Relaxed structures: Fm-3m Al(110) on I4/mmm Y2BiO2(101)

12 cells of Al(110) on 5 of Y2BiO2(101), with [001] along [1-5-1]; the film is strained by +1.2% and −1.1% in the plane and +0.3% along its normal. The learned potential PET-MAD placed the film on the substrate, for up to three pairs of terminations. DFT then relaxed up to 6 Å on each side of the interface, with the rest of the substrate held and the rest of the film rigid, and the same atoms of each slab alone.

The interface (Al108Bi20O40Y40), relaxed in r2SCAN+rVV10:
208
Lattice="-9.6379 -6.9724 0 9.6379 -6.9724 0 0 0 40.32" pbc="T T F"
Y -5.781 -8.51 6.931
Y -1.926 -8.51 6.931
Y 1.929 -8.51 6.931
Y 5.784 -8.51 6.931
O -7.711 -7.544 6.874
O -3.856 -7.544 6.874
O 0 -7.544 6.874
O 3.855 -7.544 6.874
O 7.71 -7.544 6.874
Y 0.001 -1.538 6.931
Bi -3.859 -10.994 8.196
Bi -0.004 -10.994 8.196
Bi 3.852 -10.994 8.196
Bi -1.931 -4.022 8.196
Bi 1.924 -4.022 8.196
O -5.784 -7.684 8.854
O -1.928 -7.684 8.854
O 1.927 -7.684 8.854
O 5.782 -7.684 8.854
O -0.001 -0.712 8.854
Y -7.713 -6.626 9.015
Y -3.858 -6.626 9.015
Y -0.003 -6.626 9.015
Y 3.853 -6.626 9.015
Y 7.708 -6.626 9.015
Y -5.783 -9.19 10.506
Y -1.928 -9.19 10.506
Y 1.927 -9.19 10.506
Y 5.782 -9.19 10.506
Y -0.001 -2.217 10.506
O -7.711 -8.06 10.725
O -3.856 -8.06 10.725
O -0.001 -8.06 10.725
O 3.854 -8.06 10.725
O 7.71 -8.06 10.725
Bi 0 -11.813 11.676
Bi -5.783 -4.841 11.676
Bi -1.928 -4.841 11.676
Bi 1.928 -4.841 11.676
Bi 5.783 -4.841 11.676
O -5.783 -8.594 12.602
O -1.928 -8.594 12.602
O 1.928 -8.594 12.602
O 5.783 -8.594 12.602
O 0 -1.621 12.602
Y -7.71 -7.534 12.907
Y -3.855 -7.535 12.907
Y 0 -7.535 12.907
Y 3.855 -7.535 12.907
Y 7.71 -7.535 12.907
Y -1.928 -10.185 14.15
Y 1.928 -10.185 14.15
Y -3.855 -3.213 14.15
Y 0 -3.213 14.15
Y 3.855 -3.213 14.15
O -3.855 -9.126 14.454
O 0 -9.126 14.454
O 3.855 -9.126 14.454
O -1.928 -2.154 14.454
O 1.928 -2.154 14.454
Bi -0.082 -12.827 15.25
Bi -5.795 -5.871 15.247
Bi -1.87 -5.832 15.17
Bi 2.001 -5.842 15.361
Bi 5.723 -5.841 15.378
O -1.97 -9.68 16.345
O 1.907 -9.633 16.282
O 5.785 -9.607 16.306
O 0.046 -2.655 16.322
O -5.794 -9.626 16.409
Y -1.918 -1.544 16.507
Y -3.857 -8.567 16.61
Y -0.011 -8.58 16.564
Y 3.844 -8.568 16.568
Y 1.923 -1.548 16.606
Y 1.893 -11.291 17.717
Y -3.837 -4.233 17.87
Y -1.96 -11.163 18.01
Y 0.022 -4.134 17.984
O -1.893 -3.133 18.046
O 3.806 -10.219 18.06
O -0.013 -10.149 18.147
Y 3.812 -4.067 18.132
O -3.857 -10.033 18.4
O 1.884 -3.01 18.402
Bi -1.77 -6.827 18.621
Bi -0.098 -13.745 18.875
Bi 1.914 -6.787 19.09
Bi 5.37 -6.725 19.144
Bi -5.664 -6.867 19.212
O 1.911 -10.817 19.918
O -3.809 -3.362 19.87
Y -2.067 -2.115 19.928
Y 3.9 -9.537 20.122
Y 0.166 -9.386 20.193
O -1.806 -10.569 20.322
O -0.217 -3.415 20.292
O 3.779 -3.486 20.44
Y -3.785 -9.39 20.514
Y 1.778 -2.277 20.481
Al 2.216 -12.33 20.838
Al -1.79 -6.792 21.35
Al -0.778 -4.185 21.887
Al 0.157 -13.559 21.963
Al -1.467 -11.261 21.991
Al 3.75 -4.348 22.044
Al 5.338 -6.717 22.126
Al 0.76 -6.54 22.073
Al -4.404 -6.635 22.188
Al 2.088 -8.845 22.562
Al -5.861 -4.336 22.626
Al -2.713 -2.015 22.705
Al -0.572 -8.824 23.319
Al 1.069 -11.229 23.432
Al -3.616 -11.156 23.522
Al -5.223 -8.875 23.537
Al -6.966 -6.678 23.456
Al 1.411 -4.158 23.462
Al -0.157 -1.837 23.501
Al 2.97 -6.526 23.631
Al 7.65 -6.505 23.624
Al 4.479 -8.896 23.721
Al -3.465 -4.347 23.686
Al -1.938 -6.53 23.886
Al 0.446 -13.487 25.015
Al -1.182 -11.153 25.006
Al -2.792 -8.876 25.02
Al 0.512 -6.544 25.016
Al -1.057 -4.194 24.998
Al 3.692 -4.231 25.049
Al 2.105 -1.907 25.032
Al 2.012 -8.908 25.148
Al -4.423 -6.589 25.052
Al 5.308 -6.548 25.069
Al 3.632 -11.238 25.185
Al 6.933 -8.886 25.224
Al -3.544 -11.198 26.483
Al 1.234 -11.21 26.49
Al -5.15 -8.883 26.48
Al -0.36 -8.868 26.462
Al 4.476 -8.879 26.5
Al -6.79 -6.571 26.469
Al 2.883 -6.564 26.479
Al 7.715 -6.529 26.479
Al -3.535 -4.253 26.486
Al 1.277 -4.24 26.452
Al -0.289 -1.9 26.479
Al -1.929 -6.554 26.552
Al 0.478 -13.538 27.909
Al -1.128 -11.214 27.909
Al 3.691 -11.214 27.909
Al -2.734 -8.889 27.909
Al 2.085 -8.889 27.909
Al 6.903 -8.889 27.909
Al -4.341 -6.565 27.909
Al 0.478 -6.565 27.909
Al 5.297 -6.565 27.909
Al -1.128 -4.241 27.909
Al 3.691 -4.241 27.909
Al 2.085 -1.917 27.909
Al -3.538 -11.216 29.347
Al 1.281 -11.216 29.347
Al -5.144 -8.892 29.347
Al -0.325 -8.892 29.347
Al 4.494 -8.892 29.347
Al -6.751 -6.568 29.347
Al -1.932 -6.568 29.347
Al 2.887 -6.568 29.347
Al 7.706 -6.568 29.347
Al -3.538 -4.244 29.347
Al 1.281 -4.244 29.347
Al -0.325 -1.92 29.347
Al 0.479 -13.543 30.719
Al -1.127 -11.219 30.719
Al 3.692 -11.219 30.719
Al -2.733 -8.894 30.719
Al 2.086 -8.894 30.719
Al 6.904 -8.894 30.719
Al -4.34 -6.57 30.719
Al 0.479 -6.57 30.719
Al 5.298 -6.57 30.719
Al -1.127 -4.246 30.719
Al 3.692 -4.246 30.719
Al 2.086 -1.922 30.719
Al -3.536 -11.222 32.193
Al 1.283 -11.222 32.193
Al -5.142 -8.897 32.193
Al -0.323 -8.897 32.193
Al 4.496 -8.897 32.193
Al -6.748 -6.573 32.193
Al -1.929 -6.573 32.193
Al 2.89 -6.573 32.193
Al 7.709 -6.573 32.193
Al -3.536 -4.249 32.193
Al 1.283 -4.249 32.193
Al -0.323 -1.925 32.193
Al 0.484 -13.547 33.513
Al -1.122 -11.223 33.513
Al 3.697 -11.223 33.513
Al -2.728 -8.899 33.513
Al 2.091 -8.899 33.513
Al 6.91 -8.899 33.513
Al -4.335 -6.574 33.513
Al 0.484 -6.574 33.513
Al 5.303 -6.574 33.513
Al -1.122 -4.25 33.513
Al 3.697 -4.25 33.513
Al 2.091 -1.926 33.513

The strained slab of Fm-3m Al(110) alone (Al108), relaxed in r2SCAN+rVV10:
108
Lattice="-9.6379 -6.9724 0 9.6379 -6.9724 0 0 0 25.6" pbc="T T F"
Al 0.476 -13.444 7.203
Al -1.13 -11.12 7.203
Al 3.689 -11.12 7.203
Al -2.736 -8.796 7.203
Al 2.083 -8.796 7.203
Al 6.902 -8.796 7.203
Al -4.343 -6.472 7.203
Al 0.476 -6.472 7.203
Al 5.295 -6.472 7.203
Al -1.13 -4.148 7.203
Al 3.689 -4.148 7.203
Al 2.083 -1.823 7.203
Al -3.542 -11.118 8.525
Al 1.277 -11.118 8.525
Al -5.148 -8.794 8.525
Al -0.329 -8.794 8.525
Al 4.49 -8.794 8.525
Al -6.755 -6.47 8.525
Al -1.936 -6.47 8.525
Al 2.883 -6.47 8.525
Al 7.702 -6.47 8.525
Al -3.542 -4.146 8.525
Al 1.277 -4.146 8.525
Al -0.329 -1.821 8.525
Al 0.474 -13.439 9.987
Al -1.132 -11.115 9.987
Al 3.687 -11.115 9.987
Al -2.739 -8.791 9.987
Al 2.08 -8.791 9.987
Al 6.899 -8.791 9.987
Al -4.345 -6.467 9.987
Al 0.474 -6.467 9.987
Al 5.293 -6.467 9.987
Al -1.132 -4.143 9.987
Al 3.687 -4.143 9.987
Al 2.08 -1.819 9.987
Al -3.542 -11.112 11.368
Al 1.277 -11.112 11.368
Al -5.148 -8.788 11.368
Al -0.329 -8.788 11.368
Al 4.489 -8.788 11.368
Al -6.755 -6.464 11.368
Al -1.936 -6.464 11.368
Al 2.883 -6.464 11.368
Al 7.702 -6.464 11.368
Al -3.542 -4.14 11.368
Al 1.277 -4.14 11.368
Al -0.329 -1.815 11.368
Al 0.474 -13.434 12.792
Al -1.133 -11.109 12.792
Al 3.686 -11.109 12.792
Al -2.739 -8.785 12.792
Al 2.08 -8.785 12.792
Al 6.899 -8.785 12.792
Al -4.345 -6.461 12.792
Al 0.474 -6.461 12.792
Al 5.293 -6.461 12.792
Al -1.133 -4.137 12.792
Al 3.686 -4.137 12.792
Al 2.08 -1.813 12.792
Al -3.543 -11.112 14.23
Al 1.276 -11.112 14.23
Al -5.149 -8.788 14.23
Al -0.33 -8.788 14.23
Al 4.489 -8.788 14.23
Al -6.755 -6.464 14.23
Al -1.936 -6.464 14.23
Al 2.883 -6.464 14.23
Al 7.702 -6.464 14.23
Al -3.543 -4.14 14.23
Al 1.276 -4.14 14.23
Al -0.33 -1.815 14.23
Al 0.475 -13.438 15.603
Al -1.132 -11.114 15.603
Al 3.687 -11.114 15.603
Al -2.738 -8.79 15.603
Al 2.081 -8.79 15.603
Al 6.9 -8.79 15.603
Al -4.344 -6.466 15.603
Al 0.475 -6.466 15.603
Al 5.294 -6.466 15.603
Al -1.132 -4.142 15.603
Al 3.687 -4.142 15.603
Al 2.081 -1.818 15.603
Al -3.54 -11.117 17.076
Al 1.279 -11.117 17.076
Al -5.146 -8.793 17.076
Al -0.327 -8.793 17.076
Al 4.492 -8.793 17.076
Al -6.753 -6.469 17.076
Al -1.934 -6.469 17.076
Al 2.885 -6.469 17.076
Al 7.704 -6.469 17.076
Al -3.54 -4.145 17.076
Al 1.279 -4.145 17.076
Al -0.327 -1.821 17.076
Al 0.48 -13.443 18.397
Al -1.126 -11.118 18.397
Al 3.692 -11.118 18.397
Al -2.733 -8.794 18.397
Al 2.086 -8.794 18.397
Al 6.905 -8.794 18.397
Al -4.339 -6.47 18.397
Al 0.48 -6.47 18.397
Al 5.299 -6.47 18.397
Al -1.127 -4.146 18.397
Al 3.692 -4.146 18.397
Al 2.086 -1.822 18.397

The interface (Al108Bi20O40Y40), relaxed in r2SCAN+rVV10:
208
Lattice="-9.6379 -6.9724 0 9.6379 -6.9724 0 0 0 40.32" pbc="T T F"
Bi -3.864 -9.972 6.985
Bi -0.009 -9.972 6.985
Bi 3.847 -9.972 6.985
Bi -1.936 -3 6.985
Bi 1.919 -3 6.985
O -0.005 -13.569 7.131
O -5.787 -6.596 7.131
O -1.932 -6.596 7.131
O 1.923 -6.596 7.131
O 5.778 -6.596 7.131
Y -7.718 -5.636 7.402
Y -3.862 -5.636 7.402
Y -0.007 -5.636 7.402
Y 3.848 -5.636 7.402
Y 7.703 -5.636 7.402
Y -5.786 -8.024 8.791
Y -1.931 -8.024 8.791
Y 1.924 -8.024 8.791
Y 5.779 -8.024 8.791
Y -0.004 -1.051 8.791
O -7.713 -6.948 9.113
O -3.858 -6.948 9.113
O -0.003 -6.948 9.113
O 3.852 -6.948 9.113
O 7.707 -6.948 9.113
Bi -3.85 -10.779 9.996
Bi 0.005 -10.779 9.996
Bi 3.86 -10.779 9.996
Bi -1.923 -3.806 9.996
Bi 1.932 -3.806 9.996
O -5.785 -7.508 10.974
O -1.929 -7.508 10.974
O 1.926 -7.508 10.974
O 5.781 -7.508 10.974
O -0.002 -0.535 10.974
Y -7.714 -6.448 11.289
Y -3.859 -6.448 11.289
Y -0.004 -6.448 11.289
Y 3.851 -6.448 11.289
Y 7.706 -6.448 11.289
Y -5.783 -9.12 12.508
Y -1.928 -9.12 12.508
Y 1.928 -9.12 12.508
Y 5.783 -9.12 12.508
Y 0 -2.147 12.508
O -7.71 -8.061 12.812
O -3.855 -8.061 12.812
O 0 -8.061 12.812
O 3.855 -8.061 12.812
O 7.71 -8.061 12.812
Bi 0 -11.813 13.739
Bi -5.783 -4.841 13.739
Bi -1.928 -4.841 13.739
Bi 1.928 -4.841 13.739
Bi 5.783 -4.841 13.739
O -5.783 -8.594 14.665
O -1.928 -8.594 14.665
O 1.928 -8.594 14.665
O 5.783 -8.594 14.665
O 0 -1.621 14.665
Y -7.71 -7.534 14.97
Y -3.855 -7.535 14.97
Y 0 -7.535 14.97
Y 3.855 -7.535 14.97
Y 7.71 -7.535 14.97
Y -3.884 -3.265 16.135
Y 3.889 -3.263 16.126
Y 0.005 -3.244 16.147
Y -1.915 -10.255 16.173
Y 1.911 -10.257 16.173
O -1.946 -2.224 16.483
O 1.95 -2.216 16.478
O -3.818 -9.187 16.563
O 0.002 -9.209 16.614
O 3.819 -9.189 16.564
Bi -0.009 -12.988 17.529
Bi -5.47 -6.097 17.608
Bi 5.507 -6.099 17.568
Bi 1.636 -6.144 17.722
Bi -1.614 -6.137 17.773
O 3.827 -2.773 18.337
O 0.013 -2.546 18.331
O 5.81 -9.709 18.363
O -1.97 -9.888 18.466
O 1.971 -9.882 18.486
Y -1.953 -1.501 18.523
Y 1.968 -1.523 18.535
Y -3.871 -8.794 18.738
Y 3.869 -8.799 18.724
Y -0.008 -8.947 18.817
Y 3.629 -4.52 19.596
Y 2.053 -11.672 19.725
Y -3.57 -4.449 19.664
Y -2.091 -11.635 19.755
Y 0.056 -4.121 19.776
O 0.002 -10.826 20.289
O 4.075 -10.813 20.325
O -4.054 -10.615 20.263
O 1.976 -3.055 20.256
O -1.904 -2.952 20.268
Al 2.634 -2.313 21.821
Al -1.91 -2.206 21.94
Al 6.23 -6.706 21.951
Al 5.035 -3.883 22.011
Al -0.141 -10.981 22.077
Al -8.248 -6.755 22.057
Al -3.577 -6.544 22.107
Al 1.252 -6.448 22.061
Al -5.323 -4.066 22.115
Al -1.965 -8.787 22.165
Al 2.816 -8.655 22.157
Al -0.322 -4.34 22.617
Al 3.829 -6.334 23.214
Al 8.61 -6.593 23.272
Al -2.501 -11.238 23.445
Al 5.302 -8.825 23.373
Al 2.079 -11.159 23.458
Al -4.382 -8.749 23.526
Al 0.472 -8.75 23.498
Al -5.947 -6.5 23.463
Al -2.857 -4.251 23.475
Al 0.477 -1.932 23.474
Al -1.201 -6.578 23.595
Al 2.173 -4.239 23.62
Al 6.173 -6.539 24.811
Al -0.264 -11.178 24.933
Al -1.937 -8.879 24.948
Al -6.731 -8.843 24.91
Al 2.919 -8.779 24.895
Al -8.328 -6.536 24.876
Al 1.316 -6.504 24.918
Al -5.18 -4.182 24.946
Al 4.609 -4.176 24.88
Al -1.918 -1.895 24.871
Al -3.56 -6.493 24.97
Al -0.319 -4.21 25.126
Al -2.706 -11.18 26.325
Al 2.102 -11.145 26.328
Al -4.324 -8.841 26.346
Al 0.501 -8.83 26.317
Al 5.311 -8.807 26.289
Al -5.948 -6.51 26.325
Al 3.74 -6.503 26.257
Al 8.535 -6.533 26.279
Al -2.749 -4.176 26.341
Al 0.507 -1.851 26.332
Al -1.122 -6.535 26.356
Al 2.14 -4.184 26.365
Al -0.309 -11.157 27.754
Al -6.734 -8.833 27.754
Al -1.915 -8.833 27.754
Al 2.904 -8.833 27.754
Al -8.34 -6.509 27.754
Al -3.521 -6.509 27.754
Al 1.298 -6.509 27.754
Al 6.117 -6.509 27.754
Al -5.127 -4.185 27.754
Al -0.309 -4.185 27.754
Al 4.51 -4.185 27.754
Al -1.915 -1.861 27.754
Al -2.719 -11.16 29.192
Al 2.1 -11.16 29.192
Al -4.325 -8.835 29.192
Al 0.494 -8.835 29.192
Al 5.313 -8.835 29.192
Al -5.931 -6.511 29.192
Al -1.112 -6.511 29.192
Al 3.707 -6.511 29.192
Al 8.526 -6.511 29.192
Al -2.719 -4.187 29.192
Al 2.1 -4.187 29.192
Al 0.494 -1.863 29.192
Al -0.308 -11.162 30.564
Al -6.733 -8.838 30.564
Al -1.914 -8.838 30.564
Al 2.905 -8.838 30.564
Al -8.339 -6.514 30.564
Al -3.52 -6.514 30.564
Al 1.299 -6.514 30.564
Al 6.118 -6.514 30.564
Al -5.127 -4.189 30.564
Al -0.308 -4.189 30.564
Al 4.511 -4.189 30.564
Al -1.914 -1.865 30.564
Al -2.716 -11.165 32.038
Al 2.103 -11.165 32.038
Al -4.322 -8.841 32.038
Al 0.497 -8.841 32.038
Al 5.315 -8.841 32.038
Al -5.929 -6.517 32.038
Al -1.11 -6.517 32.038
Al 3.709 -6.517 32.038
Al 8.528 -6.517 32.038
Al -2.716 -4.192 32.038
Al 2.103 -4.192 32.038
Al 0.496 -1.868 32.038
Al -0.303 -11.166 33.358
Al -6.728 -8.842 33.358
Al -1.909 -8.842 33.358
Al 2.91 -8.842 33.358
Al -8.334 -6.518 33.358
Al -3.515 -6.518 33.358
Al 1.304 -6.518 33.358
Al 6.123 -6.518 33.358
Al -5.122 -4.194 33.358
Al -0.303 -4.194 33.358
Al 4.517 -4.194 33.358
Al -1.909 -1.869 33.358

The interface (Al108Bi20O40Y40), relaxed in r2SCAN+rVV10:
208
Lattice="-9.6379 -6.9724 0 9.6379 -6.9724 0 0 0 40.32" pbc="T T F"
O -0.004 -13.321 6.726
O -5.786 -6.348 6.726
O -1.931 -6.348 6.726
O 1.924 -6.348 6.726
O 5.779 -6.348 6.726
Y -1.932 -12.384 7.178
Y 1.923 -12.384 7.178
Y -3.859 -5.411 7.178
Y -0.004 -5.411 7.178
Y 3.851 -5.411 7.178
Y -5.786 -7.942 8.368
Y -1.93 -7.942 8.368
Y 1.925 -7.942 8.368
Y 5.78 -7.942 8.368
Y -0.003 -0.97 8.368
O -7.714 -6.917 8.642
O -3.858 -6.917 8.642
O -0.003 -6.917 8.642
O 3.852 -6.917 8.642
O 7.707 -6.917 8.642
Bi -3.868 -10.598 9.267
Bi -0.013 -10.598 9.267
Bi 3.842 -10.598 9.267
Bi -1.941 -3.626 9.267
Bi 1.914 -3.626 9.267
O -5.785 -7.445 10.487
O -1.929 -7.445 10.487
O 1.926 -7.445 10.487
O 5.781 -7.445 10.487
O -0.002 -0.472 10.487
Y -7.713 -6.387 10.882
Y -3.858 -6.387 10.882
Y -0.003 -6.387 10.882
Y 3.852 -6.387 10.882
Y 7.707 -6.387 10.882
Y -5.783 -9.12 12.021
Y -1.928 -9.12 12.021
Y 1.928 -9.12 12.021
Y 5.783 -9.12 12.021
Y 0 -2.147 12.021
O -7.71 -8.061 12.326
O -3.855 -8.061 12.326
O 0 -8.061 12.326
O 3.855 -8.061 12.326
O 7.71 -8.061 12.326
Bi 0 -11.813 13.252
Bi -5.783 -4.841 13.252
Bi -1.928 -4.841 13.252
Bi 1.928 -4.841 13.252
Bi 5.783 -4.841 13.252
O -5.783 -8.594 14.178
O -1.928 -8.594 14.178
O 1.928 -8.594 14.178
O 5.783 -8.594 14.178
O 0 -1.621 14.178
Y -7.71 -7.534 14.483
Y -3.855 -7.535 14.483
Y 0 -7.535 14.483
Y 3.855 -7.535 14.483
Y 7.71 -7.535 14.483
Y -1.95 -10.201 15.731
Y 1.929 -10.223 15.691
Y -3.84 -3.256 15.693
Y 0.014 -3.239 15.727
Y 3.851 -3.222 15.779
O -0.018 -9.159 16.008
O 3.866 -9.168 15.98
O -1.903 -2.187 16.017
O -3.886 -9.121 16.077
O 1.945 -2.158 16.077
Bi 0.044 -12.888 16.918
Bi -5.788 -5.926 16.924
Bi -1.976 -5.929 16.978
Bi 1.928 -5.886 17.033
Bi 5.796 -5.883 16.977
O 1.935 -9.697 17.824
O 5.799 -9.744 17.839
O -1.977 -9.678 17.908
O 0.043 -2.774 17.92
O -5.79 -9.724 18.059
Y 3.884 -8.7 18.158
Y -3.856 -8.607 18.235
Y 0.026 -8.648 18.164
Y -1.935 -1.721 18.204
Y 1.897 -1.66 18.244
Y -1.831 -11.177 19.479
Y 1.946 -11.171 19.454
Y -0.096 -4.272 19.491
Y -3.877 -4.232 19.488
O 0.026 -10.179 19.718
O 3.866 -10.228 19.704
Y 3.853 -4.136 19.733
O -1.935 -3.277 19.742
Bi -0.097 -13.722 20.099
O -3.772 -10.143 20.218
Bi -1.828 -6.949 20.215
Bi 2.087 -6.88 20.154
Bi -5.831 -6.797 20.151
Bi 5.741 -6.776 20.156
O 1.809 -3.163 20.217
Al -3.532 -10.166 22.059
Al 1.6 -3.11 22.054
Al 7.755 -5.675 22.43
Al -0.194 -7.959 22.455
Al 4.575 -7.997 22.515
Al 2.965 -5.63 22.547
Al -6.741 -5.536 22.538
Al 1.327 -10.258 22.563
Al -5.067 -7.927 22.591
Al -1.944 -5.514 22.552
Al -3.467 -3.264 22.609
Al -0.212 -1.035 22.58
Al -1.153 -10.284 23.675
Al 0.554 -5.562 23.749
Al 3.805 -3.307 23.665
Al -2.651 -7.962 23.762
Al -7.47 -7.95 23.843
Al 2.164 -7.928 23.834
Al 5.389 -5.592 23.799
Al -0.961 -3.294 23.754
Al 0.508 -12.593 23.873
Al 3.754 -10.249 23.893
Al 6.996 -7.936 23.86
Al -4.306 -5.603 23.886
Al -3.475 -10.261 25.226
Al 1.391 -3.3 25.231
Al -1.869 -12.563 25.284
Al 1.317 -10.272 25.292
Al -5.07 -7.956 25.311
Al -0.263 -7.941 25.255
Al 4.578 -7.923 25.306
Al -6.701 -5.614 25.334
Al -1.851 -5.631 25.307
Al 2.975 -5.6 25.292
Al -3.437 -3.306 25.316
Al -0.239 -0.983 25.32
Al 0.536 -12.581 26.688
Al -1.067 -10.258 26.667
Al 3.756 -10.26 26.692
Al -7.478 -7.947 26.691
Al -2.658 -7.941 26.666
Al 2.151 -7.939 26.675
Al 6.985 -7.942 26.687
Al -4.268 -5.623 26.688
Al 0.563 -5.632 26.656
Al 5.383 -5.609 26.673
Al -1.042 -3.298 26.681
Al 3.768 -3.289 26.69
Al -1.858 -12.59 28.118
Al -3.464 -10.266 28.118
Al 1.355 -10.266 28.118
Al -5.07 -7.942 28.118
Al -0.251 -7.942 28.118
Al 4.568 -7.942 28.118
Al -6.676 -5.618 28.118
Al -1.858 -5.618 28.118
Al 2.961 -5.618 28.118
Al -3.464 -3.294 28.118
Al 1.355 -3.294 28.118
Al -0.251 -0.969 28.118
Al 0.551 -12.593 29.556
Al -1.055 -10.269 29.556
Al 3.764 -10.269 29.556
Al -7.48 -7.945 29.556
Al -2.661 -7.944 29.556
Al 2.158 -7.944 29.556
Al 6.977 -7.944 29.556
Al -4.268 -5.62 29.556
Al 0.551 -5.62 29.556
Al 5.37 -5.62 29.556
Al -1.055 -3.296 29.556
Al 3.764 -3.296 29.556
Al -1.857 -12.595 30.929
Al -3.463 -10.271 30.929
Al 1.356 -10.271 30.929
Al -5.069 -7.947 30.929
Al -0.25 -7.947 30.929
Al 4.569 -7.947 30.929
Al -6.676 -5.623 30.929
Al -1.857 -5.623 30.929
Al 2.962 -5.623 30.929
Al -3.463 -3.298 30.929
Al 1.356 -3.298 30.929
Al -0.25 -0.974 30.929
Al 0.554 -12.598 32.402
Al -1.053 -10.274 32.402
Al 3.766 -10.274 32.402
Al -7.478 -7.95 32.402
Al -2.659 -7.95 32.402
Al 2.16 -7.95 32.402
Al 6.979 -7.95 32.402
Al -4.265 -5.626 32.402
Al 0.554 -5.626 32.402
Al 5.373 -5.626 32.402
Al -1.053 -3.301 32.402
Al 3.766 -3.301 32.402
Al -1.852 -12.599 33.722
Al -3.458 -10.275 33.722
Al 1.361 -10.275 33.722
Al -5.064 -7.951 33.722
Al -0.245 -7.951 33.722
Al 4.574 -7.951 33.722
Al -6.67 -5.627 33.722
Al -1.851 -5.627 33.722
Al 2.967 -5.627 33.722
Al -3.458 -3.303 33.722
Al 1.361 -3.303 33.722
Al -0.245 -0.978 33.722
